Relaxed structures: P42/nmc ZrO2(001) on C2/m MgV2O6(10-1)

5 cells of ZrO2(001) on 2 of MgV2O6(10-1), with [100] along [010]; the film is strained by −0.3% and −3.5% in the plane and +1.0% along its normal. The learned potential PET-MAD placed the film on the substrate, for up to three pairs of terminations. DFT then relaxed up to 6 Å on each side of the interface, with the rest of the substrate held and the rest of the film rigid, and the same atoms of each slab alone.

The interface (12 Mg, 142 O, 24 V and 35 Zr atoms), relaxed in r2SCAN+rVV10:
213
Lattice="3.4688 0 0 0 17.9205 0 0 0 50.4" pbc="T T F"
O 0.003 6.07 6.868
O 0.003 15.03 6.868
O 1.738 4.071 7
O 1.738 13.032 7
O 0.002 8.691 7.525
O 0.002 17.651 7.525
V 3.467 4.003 7.581
V 3.467 12.964 7.581
O 0.004 2.277 7.782
O 0.004 11.238 7.782
Mg 1.733 1.04 7.94
Mg 1.733 10 7.94
V 0.002 7.112 8.126
V 0.002 16.072 8.126
O 1.735 6.939 8.73
O 1.735 15.899 8.73
O 3.467 4.631 9.1
O 3.467 13.592 9.1
O 1.736 0.602 9.885
O 1.736 9.562 9.885
O 0 7.435 10.252
O 0 16.395 10.252
O 1.734 3.068 10.825
V 1.734 7.24 10.819
O 1.734 12.028 10.825
V 1.734 16.201 10.819
Mg 3.463 4.362 11.073
Mg 3.463 13.322 11.073
V 1.734 1.479 11.304
O 1.734 5.65 11.318
V 1.734 10.439 11.304
O 1.734 14.61 11.318
O 0 1.281 11.865
O 0 10.241 11.865
O 1.734 8.156 12.225
O 1.734 17.116 12.225
O 0 3.916 13.033
O 0 12.876 13.033
O 1.734 1.831 13.392
O 1.734 10.791 13.392
O 0 6.444 13.922
O 0 15.404 13.922
V 0 1.662 13.962
V 0 10.622 13.962
Mg 1.734 7.734 14.196
Mg 1.734 16.694 14.196
V 0 4.845 14.429
V 0 13.805 14.429
O 0 0.064 14.47
O 0 9.024 14.47
O 1.734 4.676 15
O 1.734 13.637 15
O 0 2.591 15.359
O 0 11.552 15.359
O 1.734 7.311 16.167
O 1.734 16.272 16.167
O 0 5.226 16.526
O 0 14.187 16.526
O 1.734 0.879 17.056
V 1.734 5.058 17.097
O 1.734 9.839 17.056
V 1.734 14.018 17.097
Mg 0 2.169 17.33
Mg 0 11.129 17.33
O 1.734 3.459 17.605
V 1.734 8.241 17.564
O 1.734 12.419 17.605
V 1.734 17.201 17.564
O 0 8.072 18.135
O 0 17.032 18.135
O 1.734 5.987 18.494
O 1.734 14.947 18.494
O 0 1.747 19.302
O 0 10.707 19.302
O 1.738 8.6 19.696
O 1.737 17.576 19.653
O 3.457 13.246 20.149
O 0.028 4.243 20.206
V 0.005 17.405 20.219
V 0.006 8.416 20.28
Mg 1.758 5.54 20.496
Mg 1.734 14.53 20.46
V 0.018 2.649 20.696
V 3.445 11.662 20.665
O 0.009 15.824 20.741
O 0.02 6.814 20.762
O 1.704 11.474 21.232
O 1.75 2.5 21.274
O 3.462 0.441 21.59
O 3.45 9.299 21.687
O 1.816 14.119 22.424
O 1.89 5.018 22.478
O 3.421 12.023 22.741
O 0.014 3.061 22.863
O 1.797 16.654 23.242
V 1.676 11.873 23.311
V 1.745 2.904 23.383
O 1.899 7.548 23.463
Mg 3.352 0.083 23.569
O 1.611 1.268 23.733
Mg 3.334 9.075 23.754
O 1.6 10.262 23.82
V 1.855 15.084 23.8
V 2.002 5.954 23.887
O 0.279 5.556 24.373
O 0.16 14.843 24.393
O 1.636 12.813 24.688
O 1.846 3.567 24.945
O 3.112 0.526 25.607
O 3.279 8.365 25.683
O 2.023 15.833 25.756
O 2.103 5.918 25.916
O 3.092 11.163 25.868
Zr 0.441 4.802 26.482
Zr 1.345 0.974 26.597
Zr 1.517 8.066 26.743
Zr 1.326 11.699 26.66
Zr 0.317 15.408 26.66
O 0.727 2.828 27.251
O 0.821 13.601 27.444
O 1.169 9.889 27.716
O 0.834 17.19 27.688
O 0.829 6.378 27.805
O 2.633 4.584 28.231
O 2.534 1.064 28.338
O 2.732 8.131 28.441
O 2.704 11.8 28.398
O 2.632 15.376 28.418
Zr 2.891 2.843 29.247
Zr 2.821 9.971 29.322
Zr 2.892 13.566 29.343
Zr 2.841 6.33 29.394
Zr 2.834 17.188 29.363
O 1.126 2.833 30.262
O 1.107 10.002 30.419
O 1.129 13.613 30.366
O 1.088 17.197 30.419
O 1.087 6.347 30.466
O 2.856 1.072 30.932
O 2.851 4.552 30.911
O 2.849 8.171 30.948
O 2.859 11.834 30.947
O 2.855 15.4 30.95
Zr 1.12 1.02 32
Zr 1.12 4.604 32
Zr 1.12 8.188 32
Zr 1.12 11.772 32
Zr 1.12 15.356 32
O 1.12 2.812 33.039
O 1.12 6.396 33.039
O 1.12 9.98 33.039
O 1.12 13.564 33.039
O 1.12 17.148 33.039
O 2.855 1.02 33.566
O 2.855 4.604 33.566
O 2.855 8.188 33.566
O 2.855 11.772 33.566
O 2.855 15.356 33.566
Zr 2.855 2.812 34.605
Zr 2.855 6.396 34.605
Zr 2.855 9.98 34.605
Zr 2.855 13.564 34.605
Zr 2.855 17.148 34.605
O 1.121 2.811 35.684
O 1.121 6.396 35.684
O 1.121 9.98 35.684
O 1.121 13.564 35.684
O 1.121 17.148 35.684
O 2.855 1.02 36.176
O 2.855 4.604 36.176
O 2.855 8.188 36.176
O 2.855 11.772 36.176
O 2.855 15.356 36.176
Zr 1.12 1.02 37.255
Zr 1.12 4.604 37.255
Zr 1.12 8.188 37.255
Zr 1.12 11.772 37.255
Zr 1.12 15.356 37.255
O 1.117 2.812 38.266
O 1.117 6.396 38.266
O 1.117 9.98 38.266
O 1.117 13.564 38.266
O 1.117 17.148 38.266
O 2.85 1.02 38.865
O 2.85 4.605 38.865
O 2.85 8.189 38.865
O 2.85 11.773 38.865
O 2.85 15.357 38.865
Zr 2.846 2.813 39.871
Zr 2.846 6.397 39.871
Zr 2.846 9.981 39.871
Zr 2.846 13.565 39.871
Zr 2.846 17.149 39.871
O 1.112 2.82 40.894
O 1.112 6.404 40.894
O 1.112 9.988 40.894
O 1.112 13.573 40.894
O 1.112 17.157 40.894
O 2.848 1.03 41.584
O 2.848 4.614 41.584
O 2.848 8.198 41.584
O 2.848 11.782 41.584
O 2.848 15.366 41.584
Zr 1.112 1.025 42.58
Zr 1.112 4.609 42.58
Zr 1.112 8.193 42.58
Zr 1.112 11.777 42.58
Zr 1.112 15.361 42.58
O 1.11 2.818 43.531
O 1.11 6.402 43.531
O 1.11 9.987 43.531
O 1.11 13.571 43.531
O 1.11 17.155 43.531

The strained slab of P42/nmc ZrO2(001) alone (70 O and 35 Zr atoms), relaxed in r2SCAN+rVV10:
105
Lattice="3.4688 0 0 0 17.9205 0 0 0 32" pbc="T T F"
O 2.869 1.01 7.088
O 2.869 4.594 7.088
O 2.874 8.177 7.088
O 2.868 11.762 7.088
O 2.873 15.346 7.088
Zr 1.135 1.01 8.085
Zr 1.135 4.594 8.085
Zr 1.14 8.178 8.085
Zr 1.133 11.762 8.085
Zr 1.139 15.346 8.085
O 1.138 2.802 9.03
O 1.139 6.386 9.03
O 1.137 9.97 9.03
O 1.136 13.554 9.03
O 1.137 17.138 9.03
O 2.872 1.011 9.741
O 2.873 4.595 9.741
O 2.872 8.18 9.741
O 2.871 11.764 9.741
O 2.871 15.348 9.741
Zr 2.872 2.803 10.72
Zr 2.872 6.388 10.72
Zr 2.873 9.972 10.72
Zr 2.873 13.556 10.72
Zr 2.872 17.14 10.72
O 1.138 2.803 11.772
O 1.139 6.387 11.772
O 1.139 9.971 11.772
O 1.139 13.555 11.772
O 1.138 17.139 11.772
O 2.874 1.01 12.331
O 2.873 4.594 12.331
O 2.874 8.178 12.331
O 2.874 11.763 12.331
O 2.874 15.347 12.331
Zr 1.14 1.008 13.39
Zr 1.14 4.592 13.39
Zr 1.14 8.176 13.39
Zr 1.14 11.76 13.39
Zr 1.14 15.344 13.39
O 1.14 2.8 14.429
O 1.14 6.384 14.429
O 1.14 9.968 14.429
O 1.14 13.552 14.429
O 1.14 17.136 14.429
O 2.874 1.008 14.956
O 2.874 4.592 14.956
O 2.874 8.176 14.956
O 2.874 11.76 14.956
O 2.874 15.344 14.956
Zr 2.875 2.8 15.995
Zr 2.875 6.384 15.995
Zr 2.875 9.968 15.995
Zr 2.875 13.552 15.995
Zr 2.875 17.136 15.995
O 1.14 2.8 17.074
O 1.14 6.384 17.074
O 1.14 9.968 17.074
O 1.14 13.552 17.074
O 1.14 17.136 17.074
O 2.874 1.008 17.566
O 2.874 4.592 17.566
O 2.874 8.176 17.566
O 2.874 11.76 17.566
O 2.874 15.344 17.566
Zr 1.14 1.008 18.645
Zr 1.14 4.592 18.645
Zr 1.14 8.176 18.645
Zr 1.14 11.76 18.645
Zr 1.14 15.344 18.645
O 1.136 2.8 19.656
O 1.136 6.384 19.656
O 1.136 9.969 19.656
O 1.136 13.553 19.656
O 1.136 17.137 19.656
O 2.869 1.009 20.255
O 2.869 4.593 20.255
O 2.869 8.177 20.255
O 2.869 11.761 20.255
O 2.869 15.345 20.255
Zr 2.865 2.801 21.261
Zr 2.865 6.385 21.261
Zr 2.865 9.969 21.261
Zr 2.865 13.553 21.261
Zr 2.865 17.138 21.261
O 1.132 2.809 22.284
O 1.132 6.393 22.284
O 1.132 9.977 22.284
O 1.132 13.561 22.284
O 1.132 17.145 22.284
O 2.867 1.018 22.974
O 2.867 4.602 22.974
O 2.867 8.186 22.974
O 2.867 11.77 22.974
O 2.867 15.354 22.974
Zr 1.132 1.013 23.97
Zr 1.132 4.597 23.97
Zr 1.132 8.181 23.97
Zr 1.132 11.765 23.97
Zr 1.132 15.35 23.97
O 1.129 2.807 24.921
O 1.129 6.391 24.921
O 1.129 9.975 24.921
O 1.129 13.559 24.921
O 1.129 17.143 24.921
